Relaxed point defects in Hf4N4AsTe (P-1)

Each is one defect in a periodic cell, named by the atoms that it adds and removes. Nearby atoms may have rearranged, and its site needn't be the most stable one. Unless it was free, the lattice is the bulk crystal's, which may come from another functional.

One interstitial As atom (As9Hf32N32Te8, charge +1), loosely relaxed in r2SCAN:
81
Lattice="-9.0459 -2.0034 -6.1987 -1.8122 10.0506 6.1925 9.0482 6.0401 -6.2115" pbc="T T T"
N 1.809 4.038 -9.58
N -1.778 4.054 -9.574
N -3.603 2.051 -9.134
N 0.012 6.049 -9.097
Hf -3.593 4.103 -8.541
Hf 0.043 4.054 -8.435
Hf 0.033 8.047 -8.429
As 1.779 7.26 -6.25
Te -5.427 0.85 -6.192
Te -1.858 3.03 -6.235
As 1.756 4.725 -6.248
As -5.552 4.805 -6.222
As -3.336 6.059 -6.223
Te -1.861 9.016 -6.218
Te 1.792 11.193 -6.176
As -1.83 12.829 -6.206
Hf 3.581 8.049 -4.137
Hf 7.317 8.042 -4.101
Hf -7.239 0.011 -3.995
Hf -3.577 0.012 -3.967
Hf 0.03 4.041 -4.033
Hf 3.619 4.009 -4.007
Hf 0.006 8.041 -4.033
Hf -3.576 12.085 -3.999
Hf -0.034 12.073 -4.009
Hf 3.668 12.096 -4.013
Hf -7.223 4.066 -3.884
Hf -3.593 4.069 -3.928
Hf -3.616 7.985 -3.902
N 0.012 2.017 -3.368
N -0.009 6.046 -3.377
N 3.618 6.04 -3.432
N 7.267 10.034 -3.367
N -0.021 10.053 -3.351
N 3.63 10.055 -3.391
N -7.235 2.027 -3.308
N -3.595 2.021 -3.297
N -3.609 10.054 -3.326
N -7.239 6.046 -3.206
N 5.42 8.029 -3.169
N -3.627 6.024 -3.125
N 1.807 8.059 -2.969
N -5.414 -0.001 -2.887
N -9.061 4.032 -2.857
N -5.415 4.027 -2.852
N 1.806 4.026 -2.922
N -1.771 4.052 -2.899
N -1.793 8.027 -2.871
N 5.441 12.043 -2.888
N -1.798 12.068 -2.854
N 1.806 12.086 -2.939
N -5.411 8.05 -2.762
Hf 1.828 6.054 -2.34
Hf 5.452 9.958 -2.329
Hf 1.824 10.065 -2.339
Hf 1.795 14.087 -2.268
Hf -5.427 2.001 -2.215
Hf -1.769 2.033 -2.225
Hf 1.781 2.02 -2.212
Hf -9.089 6.033 -2.163
Hf -1.791 6.049 -2.161
Hf -1.83 10.036 -2.223
Hf -5.387 10.096 -2.202
Hf 5.447 14.077 -2.219
Hf -5.404 6.036 -2.087
Te -3.589 2.94 -0.065
As 0.032 1.283 -0.02
Te 0.131 5.404 0.001
As -3.582 6.828 0.046
As 3.544 9.33 0
As -3.596 9.379 0.023
Te 0.139 10.381 0.013
Te 3.602 13.305 -0.027
Hf -1.837 6.037 2.219
Hf -1.835 10.031 2.237
Hf 1.822 10.037 2.366
N -1.81 8.033 2.881
N -5.416 8.052 2.869
N 1.818 12.063 2.923
N -0.012 10.049 3.392
N -3.607 10.055 3.368

One interstitial As atom (As9Hf32N32Te8, charge +3), loosely relaxed in r2SCAN:
81
Lattice="-9.0459 -2.0034 -6.1987 -1.8122 10.0506 6.1925 9.0482 6.0401 -6.2115" pbc="T T T"
N -1.819 4.074 -9.566
N 1.811 4.066 -9.626
N -3.645 2.063 -9.143
N 0.011 6.088 -9.104
Hf -3.649 4.08 -8.471
Hf 0.022 4.088 -8.518
Hf 0.028 8.081 -8.407
Te -1.877 3.103 -6.265
As 1.905 4.862 -6.345
Te -5.453 0.943 -6.215
As -5.337 4.818 -6.172
As 1.816 7.36 -6.201
Te -1.819 8.868 -6.179
Te 1.824 11.133 -6.188
As -1.838 12.839 -6.2
Hf 0.685 2.799 -5.283
Hf -3.576 0.033 -3.982
Hf -7.255 0.054 -4.023
Hf 3.583 4.044 -3.957
Hf -7.223 4.059 -3.961
Hf -3.7 8.084 -3.969
Hf 3.601 8.08 -4.013
Hf 7.255 8.089 -4.015
Hf -0.008 8.158 -3.964
Hf -3.61 12.128 -4.036
Hf -0.031 12.08 -4.017
Hf 3.658 12.111 -4.012
Hf -3.65 4.089 -3.938
As -0.14 4.52 -3.646
N 0.004 1.962 -3.538
N 3.632 10.081 -3.356
N -7.22 2.054 -3.29
N -3.555 2.06 -3.291
N -3.623 6.075 -3.262
N 3.581 6.051 -3.335
N -3.668 10.106 -3.336
N -0.014 10.092 -3.258
N 7.229 10.062 -3.273
N -7.239 6.049 -3.242
N -0.034 6.217 -3.135
N -5.407 0.042 -2.93
N -9.047 4.038 -2.885
N -5.401 4.045 -2.864
N 1.617 4.049 -2.924
N -1.85 8.109 -2.863
N 5.416 8.061 -2.922
N -1.819 12.1 -2.899
N 1.809 12.106 -2.94
N 5.403 12.063 -2.852
N -1.706 4.143 -2.763
N -5.447 8.088 -2.779
N 1.825 8.092 -2.845
Hf 1.886 10.106 -2.25
Hf 1.8 14.121 -2.321
Hf -5.429 2.015 -2.209
Hf -1.758 2.027 -2.234
Hf 1.733 1.973 -2.207
Hf -5.437 10.129 -2.193
Hf -1.909 10.092 -2.228
Hf 5.399 10.051 -2.2
Hf 5.413 14.06 -2.165
Hf -9.083 6.017 -2.144
Hf -5.428 6.048 -2.143
Hf 1.886 6.147 -2.135
Hf -1.953 6.221 -2.042
As 0.011 1.287 -0.015
Te -3.572 2.846 -0.019
Te 0.03 5.302 0.047
As -3.619 9.349 0.012
As 3.626 9.365 0.033
Te 0.008 10.404 0.033
Te 3.501 13.304 -0.009
As -3.674 6.83 0.053
Hf -1.84 6.006 2.242
Hf -1.896 9.899 2.25
Hf 1.826 10.031 2.33
N -1.835 7.982 2.941
N -5.41 8.076 2.851
N 1.742 12.095 2.931
N -0.033 10.023 3.388
N -3.615 10.053 3.39

One interstitial As atom (As9Hf32N32Te8, charge -1), loosely relaxed in r2SCAN:
81
Lattice="-9.0459 -2.0034 -6.1987 -1.8122 10.0506 6.1925 9.0482 6.0401 -6.2115" pbc="T T T"
N 1.811 4.022 -9.555
N -1.776 4.053 -9.53
N -3.605 2.047 -9.089
N 0.015 6.046 -9.063
Hf -3.629 4.089 -8.468
Hf 0.034 4.042 -8.408
Hf 0.034 8.06 -8.425
Te -5.414 0.387 -6.203
Te -1.798 3.113 -6.216
As -5.425 4.109 -6.213
As 1.797 4.761 -6.218
As -3.97 6.111 -6.221
As 1.83 7.291 -6.225
Te -1.747 8.94 -6.2
Te 1.807 11.26 -6.208
As -1.772 12.81 -6.226
Hf 3.576 8.041 -4.082
Hf 7.301 8.036 -4.057
Hf -7.255 -0.013 -3.976
Hf -3.568 -0.005 -3.969
Hf -7.189 4.036 -3.967
Hf 0.037 4.049 -4.009
Hf 3.611 4.027 -3.975
Hf -3.633 4.054 -3.975
Hf -3.63 7.983 -3.969
Hf 0.029 8.042 -3.974
Hf -3.575 12.105 -3.982
Hf -0.019 12.06 -3.995
Hf 3.678 12.094 -3.996
N 0.011 2.017 -3.356
N 3.611 6.045 -3.385
N 3.626 10.048 -3.382
N -3.606 10.056 -3.36
N -7.22 2.01 -3.332
N -3.605 2.013 -3.32
N -7.217 6.042 -3.344
N 0.014 6.042 -3.329
N 7.26 10.027 -3.32
N 0.007 10.052 -3.311
N -3.616 6.014 -3.154
N 5.427 8.022 -3.125
N -5.412 -0.005 -2.881
N -9.041 4.028 -2.905
N -5.424 4.025 -2.855
N -1.779 4.041 -2.92
N 1.821 4.009 -2.874
N -1.787 8.023 -2.87
N 5.442 12.046 -2.862
N -1.794 12.063 -2.871
N 1.827 12.088 -2.917
N -5.412 8.035 -2.825
N 1.831 8.054 -2.845
Hf 5.411 9.965 -2.26
Hf 1.857 10.082 -2.255
Hf 1.797 14.096 -2.261
Hf -5.43 1.993 -2.223
Hf -1.775 2.036 -2.234
Hf 1.791 1.978 -2.244
Hf -9.057 6.037 -2.249
Hf -1.797 6.029 -2.173
Hf 1.854 6.036 -2.245
Hf -1.831 10.028 -2.23
Hf -5.376 10.07 -2.244
Hf 5.481 14.086 -2.238
Hf -5.405 6.04 -2.144
Te -3.599 2.906 -0.05
As 0.006 1.271 -0.018
Te 0.021 5.21 0.004
As -3.606 6.797 0.032
As -3.591 9.334 0
As 3.648 10.129 -0.005
Te 0.023 10.765 -0.011
Te 3.606 13.747 -0.02
Hf -1.834 6 2.219
Hf -1.828 10.044 2.193
Hf 1.862 10.053 2.236
N -1.798 8.029 2.832
N -5.404 8.048 2.869
N 1.834 12.058 2.867
N 0.005 10.038 3.3
N -3.595 10.059 3.343

One interstitial As atom (As9Hf32N32Te8, charge -3), relaxed in r2SCAN:
81
Lattice="-9.0459 -2.0034 -6.1987 -1.8122 10.0506 6.1925 9.0482 6.0401 -6.2115" pbc="T T T"
N 1.786 4.08 -9.524
N -1.821 4.098 -9.447
N -3.635 2.069 -9.055
N 0.026 6.104 -9.08
Hf -3.672 4.057 -8.374
Hf 0.054 4.103 -8.403
Hf 0.044 8.111 -8.422
As -5.42 1.195 -6.191
Te -1.774 3.265 -6.168
As -5.439 3.846 -6.181
As 1.764 4.725 -6.181
As 1.832 7.284 -6.184
Te -1.746 8.907 -6.191
Te 1.808 10.796 -6.208
As -1.755 12.841 -6.211
Hf -7.213 0.036 -4.093
Hf -3.662 0.046 -4.089
Hf -3.666 4.019 -3.968
Hf -7.189 4.078 -3.973
Hf -3.697 8.125 -4.037
Hf 3.59 8.099 -3.951
Hf 0.003 12.116 -4.023
Hf 3.629 12.191 -4.027
Hf 0.04 4.061 -3.935
Hf 3.579 4.058 -3.94
Hf 0.048 8.118 -3.949
Hf 7.239 8.091 -3.91
Hf -3.605 12.158 -3.94
N -3.655 6.078 -3.4
N -3.643 2.026 -3.275
N -7.232 2.058 -3.344
N -7.207 6.102 -3.336
N 0.009 6.089 -3.322
N 3.604 6.082 -3.327
N -3.654 10.138 -3.319
N 0.016 10.115 -3.271
N 3.619 10.136 -3.337
N 7.228 10.106 -3.261
N 0.037 2.059 -3.248
N -5.451 0.04 -2.939
N -9.038 4.092 -2.9
N -1.819 4.066 -2.882
N -5.406 8.109 -2.895
N -1.809 8.097 -2.917
N -1.789 12.121 -2.893
N 5.398 12.149 -2.856
N 1.821 12.164 -2.917
N 1.815 4.044 -2.808
N -5.424 4.064 -2.828
N 1.83 8.111 -2.782
N 5.394 8.092 -2.796
Hf -1.858 6.1 -2.282
Hf 5.453 14.194 -2.251
Hf -5.469 2.019 -2.2
Hf -1.786 2.032 -2.215
Hf -9.024 6.127 -2.209
Hf -5.417 6.112 -2.189
Hf 1.838 6.066 -2.187
Hf -1.843 10.089 -2.239
Hf 5.342 10.128 -2.166
Hf 1.878 10.158 -2.178
Hf 1.768 14.167 -2.244
Hf 1.864 1.992 -2.107
Hf -5.464 10.109 -2.122
As -0.072 1.292 0.024
Te -3.594 2.853 0.044
Te -0.084 5.501 0.001
As -3.636 6.8 -0.014
Te -7.226 8.269 -0.024
As -3.558 9.334 -0.018
As 3.614 9.959 -0.003
Te -0.039 10.953 -0.014
Te 3.611 14.464 0.003
Hf -1.806 10.112 2.197
Hf 1.888 10.114 2.164
Hf -1.836 6.075 2.268
N -5.416 8.125 2.908
N -1.787 8.099 2.867
N 1.819 12.099 2.903
N -3.631 10.124 3.25
N 0.007 10.091 3.24

One interstitial As atom (As9Hf32N32Te8, charge +2, atomic moments summing to 0.5 μB), loosely relaxed in r2SCAN:
81
Lattice="-9.0459 -2.0034 -6.1987 -1.8122 10.0506 6.1925 9.0482 6.0401 -6.2115" pbc="T T T"
N -1.815 4.071 -9.558
N 1.813 4.066 -9.627
N -3.654 2.059 -9.165
N 0.02 6.086 -9.082
Hf -3.658 4.072 -8.49
Hf 0.045 4.08 -8.505
Hf 0.045 8.083 -8.387
As 1.942 4.76 -6.362
Te -1.918 3.121 -6.273
Te -5.448 0.925 -6.213
As -5.337 4.797 -6.174
As 1.803 7.501 -6.181
Te -1.832 8.891 -6.182
Te 1.817 11.308 -6.192
As -1.839 12.842 -6.199
Hf 0.636 2.792 -5.331
Hf -3.58 0.029 -3.964
Hf -7.249 0.055 -4.011
Hf 3.56 4.035 -3.987
Hf -7.219 4.061 -3.957
Hf -3.693 8.086 -3.977
Hf 3.576 8.08 -4.025
Hf 7.259 8.088 -3.997
Hf 0.019 8.153 -3.982
Hf -3.605 12.131 -4.036
Hf -0.027 12.082 -4.012
Hf 3.653 12.116 -4.006
Hf -3.651 4.079 -3.925
As -0.128 4.501 -3.65
N 0.001 1.944 -3.513
N 3.567 6.045 -3.352
N 3.62 10.081 -3.359
N -7.218 2.055 -3.294
N -3.56 2.059 -3.277
N -7.233 6.052 -3.257
N -3.621 6.074 -3.269
N -3.664 10.106 -3.337
N -0.005 10.089 -3.276
N 7.235 10.061 -3.259
N -0.028 6.206 -3.157
N -5.412 0.043 -2.91
N -9.036 4.04 -2.873
N 1.615 4.049 -2.908
N -1.845 8.106 -2.876
N 5.41 8.058 -2.927
N -1.819 12.092 -2.895
N 1.806 12.101 -2.928
N 5.403 12.059 -2.856
N -5.404 4.051 -2.847
N -1.701 4.137 -2.767
N -5.447 8.094 -2.795
N 1.822 8.087 -2.827
Hf 1.79 14.113 -2.303
Hf -5.442 2.018 -2.188
Hf -1.748 2.018 -2.231
Hf 1.726 1.97 -2.212
Hf -9.078 6.027 -2.15
Hf 5.394 10.046 -2.208
Hf -5.441 10.132 -2.208
Hf -1.898 10.084 -2.234
Hf 1.877 10.105 -2.242
Hf 5.414 14.06 -2.163
Hf -5.426 6.064 -2.149
Hf 1.885 6.139 -2.136
Hf -1.944 6.221 -2.059
As 0.013 1.29 -0.005
Te -3.562 2.847 -0.011
As -3.655 6.837 0.05
As 3.634 9.345 0.028
As -3.632 9.367 0.013
Te -0.008 10.331 0.036
Te 3.537 13.265 -0.009
Te 0.024 5.312 0.05
Hf -1.834 6.006 2.254
Hf -1.883 9.912 2.257
Hf 1.824 10.032 2.313
N -5.412 8.073 2.861
N 1.733 12.094 2.917
N -1.835 7.98 2.95
N -3.624 10.045 3.399
N -0.025 10.021 3.381

One interstitial N atom (As8Hf32N33Te8, charge +1), loosely relaxed in r2SCAN:
81
Lattice="-9.0459 -2.0034 -6.1987 -1.8122 10.0506 6.1925 9.0482 6.0401 -6.2115" pbc="T T T"
N -1.766 4.015 -9.607
N 1.8 4.007 -9.599
N -3.589 1.984 -9.163
N 0.021 6.024 -9.058
Hf -3.585 4.011 -8.567
Hf 0.046 4.015 -8.45
Hf 0.037 8.023 -8.378
Te -5.4 0.918 -6.194
Te -1.91 3.265 -6.226
As 1.783 4.67 -6.246
As -4.764 5.204 -6.218
N -4.007 7.049 -6.218
As 1.85 7.214 -6.236
Te -1.708 9.212 -6.24
Te 1.869 11.202 -6.186
As -1.82 12.855 -6.209
Hf -3.61 7.958 -4.116
Hf 0.008 8.057 -4.105
Hf -7.25 -0.01 -3.994
Hf -3.576 -0.032 -3.963
Hf 0.017 3.992 -4.027
Hf 3.608 3.961 -3.997
Hf 3.635 8.042 -4.043
Hf 7.299 8.039 -4.022
Hf -3.564 12.045 -4.045
Hf -0.045 12.036 -4.038
Hf 3.678 12.041 -3.978
Hf -3.584 3.983 -3.883
Hf -7.262 4.039 -3.841
N 0 1.977 -3.362
N -0.005 6.028 -3.448
N 3.629 6.006 -3.403
N -3.61 10.014 -3.402
N -0.037 10.029 -3.364
N -7.234 2 -3.294
N -3.58 1.961 -3.251
N -3.588 6.007 -3.297
N 3.667 10.027 -3.266
N 7.267 10.018 -3.28
N 3.64 14.052 -3.344
N -7.244 6.023 -3.174
N -1.805 8.002 -2.997
N 1.802 8.045 -3.002
N 5.465 8.014 -2.974
N 1.797 12.056 -2.964
N -5.418 -0.038 -2.897
N -9.044 4.003 -2.854
N -5.399 3.996 -2.861
N 1.786 3.996 -2.915
N -5.382 8.013 -2.883
N -1.809 12.027 -2.871
N -1.752 4.015 -2.837
N 5.451 12.016 -2.85
Hf 1.768 6.039 -2.411
Hf -1.854 9.983 -2.273
Hf 1.798 10.045 -2.338
Hf 1.785 14.048 -2.282
Hf -5.437 1.952 -2.202
Hf -1.755 1.981 -2.188
Hf 1.763 1.992 -2.188
Hf -5.363 6.026 -2.168
Hf -1.81 6.06 -2.244
Hf -5.361 10.034 -2.246
Hf 5.447 14.043 -2.197
Hf -9.103 6.01 -2.127
Hf 5.468 9.948 -2.138
As 0.029 1.31 0.008
Te -3.585 2.888 0.001
Te 0.251 5.742 -0.023
As -3.549 6.749 0.005
As -3.598 9.304 -0.005
As 3.07 9.34 0.006
Te 0.029 10.552 0.012
Te 3.596 13.262 -0.036
Hf -1.85 5.992 2.249
Hf -1.836 9.988 2.247
Hf 1.792 10.011 2.374
N -1.807 7.985 2.897
N 1.798 12.028 2.95
N -3.604 10.013 3.373
N -0.048 10.016 3.427

One interstitial N atom (As8Hf32N33Te8, charge -1), loosely relaxed in r2SCAN:
81
Lattice="-9.0459 -2.0034 -6.1987 -1.8122 10.0506 6.1925 9.0482 6.0401 -6.2115" pbc="T T T"
N 1.81 4.06 -9.62
N -1.808 4.059 -9.514
N -3.61 2.054 -9.06
N 0.005 6.073 -9.068
Hf -3.645 4.056 -8.406
Hf 0.052 4.067 -8.448
Hf 0.022 8.079 -8.394
Te -5.752 1.38 -6.201
Te -1.787 3.349 -6.23
As 1.83 4.763 -6.244
As -5.473 4.878 -6.204
As 1.835 7.304 -6.204
Te -1.822 8.883 -6.187
Te 1.83 11.294 -6.219
As -1.841 12.805 -6.212
Hf -3.593 0.025 -4.153
Hf -7.28 0.063 -4.04
Hf -7.211 4.046 -4.001
Hf -3.657 4.032 -4.03
Hf 3.621 4.011 -3.956
Hf 0.03 4.068 -4.012
Hf 0.046 8.038 -3.992
Hf 3.589 8.034 -3.977
Hf -3.677 8.081 -3.964
Hf 7.254 8.053 -3.967
Hf -3.609 12.101 -3.957
Hf -0.022 12.082 -4.015
Hf 3.649 12.109 -4.001
N -3.61 2.027 -3.36
N -3.641 6.055 -3.379
N -7.263 2.045 -3.276
N 0.012 2.046 -3.324
N 3.614 6.033 -3.332
N -7.233 6.053 -3.321
N 0.014 6.053 -3.329
N -3.632 10.087 -3.262
N 0.032 10.058 -3.343
N 3.613 10.071 -3.347
N 7.224 10.061 -3.281
N -5.435 0.019 -3.001
N -9.042 4.042 -2.891
N -5.426 4.015 -2.895
N 1.798 4.042 -2.926
N -1.824 4.053 -2.941
N -1.798 8.042 -2.931
N 5.418 8.055 -2.87
N -1.785 12.081 -2.884
N 1.808 12.107 -2.914
N 5.41 12.086 -2.863
N -5.424 8.069 -2.775
N 1.818 8.054 -2.836
Hf -5.432 1.98 -2.258
Hf -1.804 2.035 -2.265
Hf -1.839 6.042 -2.267
Hf -1.803 10.035 -2.269
Hf 1.788 14.141 -2.318
Hf 5.431 14.13 -2.259
Hf 1.78 2.059 -2.168
Hf -9.06 6.042 -2.203
Hf -5.4 6.036 -2.222
Hf 1.841 6.03 -2.19
Hf 1.84 10.088 -2.233
Hf 5.386 10.056 -2.21
Hf -5.412 10.098 -2.049
As -0.001 1.256 0.002
Te -3.624 2.685 -0.005
Te -0.046 5.261 0
As -3.578 6.627 -0.009
As -3.246 9.1 0
As 3.614 9.433 0.021
N -5.016 9.799 -0.007
Te 0.005 10.768 0.016
Te 3.589 13.423 -0.014
Hf -1.834 6.019 2.247
Hf -1.79 10.059 2.273
Hf 1.841 10.084 2.296
N -5.424 8.075 2.801
N -1.8 8.039 2.888
N 1.808 12.078 2.984
N -3.623 10.079 3.271
N 0.018 10.064 3.397

One interstitial N atom (As8Hf32N33Te8, charge -3), loosely relaxed in r2SCAN:
81
Lattice="-9.0459 -2.0034 -6.1987 -1.8122 10.0506 6.1925 9.0482 6.0401 -6.2115" pbc="T T T"
N 1.784 4.029 -9.634
N -1.763 4.054 -9.605
N -3.614 2.051 -9.149
N 3.582 6.046 -9.072
N 0.021 6.066 -9.093
Hf -3.598 4.052 -8.505
Hf 0.04 8.078 -8.467
Hf 0.037 4.057 -8.447
Te -5.299 0.768 -6.172
Te -1.823 3.31 -6.235
As -5.343 4.736 -6.221
As 1.781 4.85 -6.22
As 1.839 7.393 -6.218
Te -1.817 7.834 -6.189
Te 1.83 11.254 -6.199
As -1.784 12.131 -6.212
Hf -7.301 0.027 -4.052
Hf 7.323 8.072 -4.069
Hf -3.628 4.025 -3.97
Hf 3.583 4.011 -3.993
Hf -7.223 4.112 -3.964
Hf 0.039 4.098 -4
Hf 3.597 8.061 -4.019
Hf -0.084 12.023 -4.016
Hf -3.516 12.064 -4.02
Hf 3.65 12.109 -3.961
Hf -3.597 -0.001 -3.867
Hf -3.64 8.055 -3.94
Hf 0.022 8.066 -3.929
N -7.246 2.061 -3.395
N 0.006 2.057 -3.397
N 3.626 6.047 -3.391
N 7.251 10.066 -3.366
N -3.618 2.031 -3.272
N -3.63 6.041 -3.329
N -7.252 6.074 -3.268
N 0.011 6.074 -3.291
N -3.589 10.069 -3.29
N 3.629 10.082 -3.334
N 3.61 14.093 -3.261
N -0.006 10.042 -3.221
N 5.445 8.044 -2.963
N 1.802 12.088 -2.958
N -9.065 4.049 -2.864
N -5.429 4.042 -2.88
N -1.787 4.07 -2.898
N -5.439 8.065 -2.859
N 1.841 8.081 -2.87
N 1.799 4.059 -2.847
N -1.826 8.055 -2.828
N -1.8 12.074 -2.816
N 5.444 12.065 -2.816
Hf 5.412 10.009 -2.256
Hf -5.418 10.099 -2.262
Hf 1.741 14.081 -2.255
Hf -5.475 2.007 -2.236
Hf 1.715 2.024 -2.19
Hf -1.715 2.056 -2.206
Hf -5.421 6.049 -2.21
Hf -9.135 6.065 -2.185
Hf -1.842 6.065 -2.215
Hf 1.869 6.085 -2.228
Hf 1.838 10.11 -2.2
Hf 5.52 14.108 -2.179
Hf -1.828 10.047 -2.054
As 0.024 2.053 -0.025
Te -3.66 2.754 -0.027
As -3.723 6.606 0.02
Te -0.004 6.58 0.004
As -3.956 9.115 0.027
As 3.551 9.275 0.003
N -2.205 9.789 0.019
Te 0.315 11.34 0.014
Te 3.589 13.433 -0.014
Hf -1.829 10.069 2.085
Hf -1.852 6.045 2.243
Hf 1.8 10.08 2.245
N -1.823 8.064 2.824
N 1.794 12.08 2.945
N -0.026 10.067 3.314
N -3.583 10.083 3.357

One interstitial Te atom (As8Hf32N32Te9, charge +2), relaxed in r2SCAN:
81
Lattice="-9.0459 -2.0034 -6.1987 -1.8122 10.0506 6.1925 9.0482 6.0401 -6.2115" pbc="T T T"
N -1.793 4.056 -9.579
N 1.796 4.054 -9.58
N -3.622 2.051 -9.175
N -0.006 6.064 -9.095
Hf -3.619 4.067 -8.576
Hf 0.035 4.064 -8.443
Hf 0.022 8.065 -8.433
Te -5.407 0.867 -6.19
Te -1.841 2.95 -6.231
As 1.714 4.746 -6.249
As -5.434 4.778 -6.223
Te -2.974 6.046 -6.226
As 1.746 7.274 -6.247
Te -1.881 9.087 -6.219
Te 1.804 11.226 -6.173
As -1.858 12.844 -6.207
Hf 3.582 8.066 -4.128
Hf 7.295 8.055 -4.087
Hf -7.258 0.024 -3.998
Hf -3.59 0.024 -3.959
Hf 0.017 4.037 -4.029
Hf 3.597 4.011 -4.038
Hf 0.007 8.061 -4.032
Hf -3.574 12.093 -4.014
Hf -0.039 12.089 -4.008
Hf 3.651 12.127 -4.023
Hf -3.606 4.024 -3.889
Hf -7.228 4.067 -3.88
Hf -3.632 8.035 -3.874
N 3.608 6.043 -3.458
N 0.016 2.017 -3.367
N -0.017 6.059 -3.384
N 3.622 10.085 -3.402
N 7.255 10.058 -3.372
N -7.246 2.036 -3.299
N -3.602 2.016 -3.254
N -3.615 10.076 -3.306
N -0.023 10.07 -3.34
N -7.228 6.049 -3.192
N -3.63 6.03 -3.152
N 5.402 8.044 -3.131
N 1.804 8.07 -2.974
N -5.429 0.012 -2.887
N -9.055 4.047 -2.869
N -1.774 4.049 -2.885
N 1.796 4.033 -2.934
N -1.801 8.044 -2.88
N -1.8 12.077 -2.855
N 1.793 12.104 -2.924
N 5.434 12.071 -2.917
N -5.419 4.024 -2.833
N -5.416 8.069 -2.749
Hf 1.812 6.055 -2.358
Hf 5.435 10.024 -2.357
Hf 1.817 10.079 -2.348
Hf 1.783 14.104 -2.263
Hf -5.449 1.997 -2.191
Hf -1.758 2.028 -2.203
Hf 1.776 2.028 -2.212
Hf -9.089 6.04 -2.151
Hf -1.804 6.061 -2.169
Hf -5.413 10.118 -2.207
Hf -1.834 10.054 -2.213
Hf 5.443 14.093 -2.216
Hf -5.397 6.043 -2.089
Te -3.606 2.932 -0.051
As 0.027 1.293 -0.012
Te 0.169 5.33 -0.013
As -3.548 6.835 0.035
As 3.624 9.335 -0.002
As -3.623 9.389 0.023
Te 0.179 9.743 0.013
Te 3.586 13.265 -0.043
Hf -1.834 6.062 2.201
Hf -1.84 10.033 2.243
Hf 1.814 10.035 2.378
N -1.812 8.04 2.898
N -5.429 8.071 2.874
N 1.801 12.07 2.897
N -3.609 10.062 3.365
N -0.01 10.055 3.397

One interstitial Te atom (As8Hf32N32Te9, charge -2), relaxed in r2SCAN:
81
Lattice="-9.0459 -2.0034 -6.1987 -1.8122 10.0506 6.1925 9.0482 6.0401 -6.2115" pbc="T T T"
N 1.776 4.065 -9.563
N -1.812 4.085 -9.543
N -3.644 2.071 -9.108
N -0.014 6.104 -9.051
Hf -3.664 4.088 -8.465
Hf 0.01 4.078 -8.413
Hf 0.008 8.139 -8.448
Te -5.41 0.729 -6.184
Te -1.872 3.392 -6.209
As -5.425 4.786 -6.213
As 1.781 4.893 -6.203
As 1.79 7.47 -6.211
Te -1.835 8.808 -6.213
Te 1.777 11.379 -6.204
As -1.838 12.722 -6.205
Hf -7.269 4.138 -4.064
Hf -7.299 0.051 -3.99
Hf -3.663 4.08 -3.964
Hf 0.018 4.104 -3.985
Hf 3.549 4.053 -3.985
Hf -3.663 8.075 -3.986
Hf 0.013 8.086 -3.98
Hf 3.552 8.087 -3.998
Hf 7.26 8.103 -4.001
Hf -3.595 12.114 -3.979
Hf -0.06 12.078 -3.969
Hf 3.607 12.134 -3.973
Hf -3.62 0.043 -3.928
N -7.262 2.088 -3.351
N -3.638 2.06 -3.284
N -0.032 2.067 -3.328
N -7.251 6.105 -3.27
N -3.633 6.079 -3.306
N -0.01 6.099 -3.279
N 3.57 6.076 -3.341
N -3.619 10.097 -3.303
N -0.025 10.075 -3.252
N 3.572 10.113 -3.303
N 7.216 10.109 -3.316
N 3.579 14.136 -3.306
N -9.077 4.1 -2.957
N -5.473 0.045 -2.857
N -5.483 4.081 -2.904
N -1.827 4.098 -2.916
N 1.791 4.067 -2.863
N -5.467 8.1 -2.887
N -1.851 8.073 -2.937
N 1.81 8.1 -2.897
N 5.418 8.086 -2.912
N 1.776 12.113 -2.9
N 5.424 12.108 -2.918
N -1.836 12.091 -2.85
Hf 1.74 2.031 -2.206
Hf -5.504 2.064 -2.226
Hf -1.789 2.087 -2.202
Hf -9.116 6.089 -2.227
Hf -5.439 6.096 -2.214
Hf -1.817 6.108 -2.159
Hf -5.435 10.102 -2.236
Hf 5.388 10.087 -2.247
Hf 1.737 14.122 -2.222
Hf 5.444 14.127 -2.219
Hf 1.781 6.109 -2.145
Hf -1.836 10.04 -2.149
Hf 1.784 10.093 -2.148
As -0.021 1.225 0.007
Te -3.666 2.853 0.002
Te -0.039 4.557 -0.013
As -3.688 6.842 -0.001
Te -0.021 8.017 -0.022
As 3.618 9.334 -0.003
As -3.655 9.385 0.013
Te -0.02 11.549 0.014
Te 3.602 13.335 -0.007
Hf -1.834 6.087 2.133
Hf -1.847 10.081 2.158
Hf 1.771 10.08 2.169
N -1.863 8.082 2.882
N 1.774 12.087 2.916
N -3.624 10.107 3.348
N -0.044 10.083 3.278
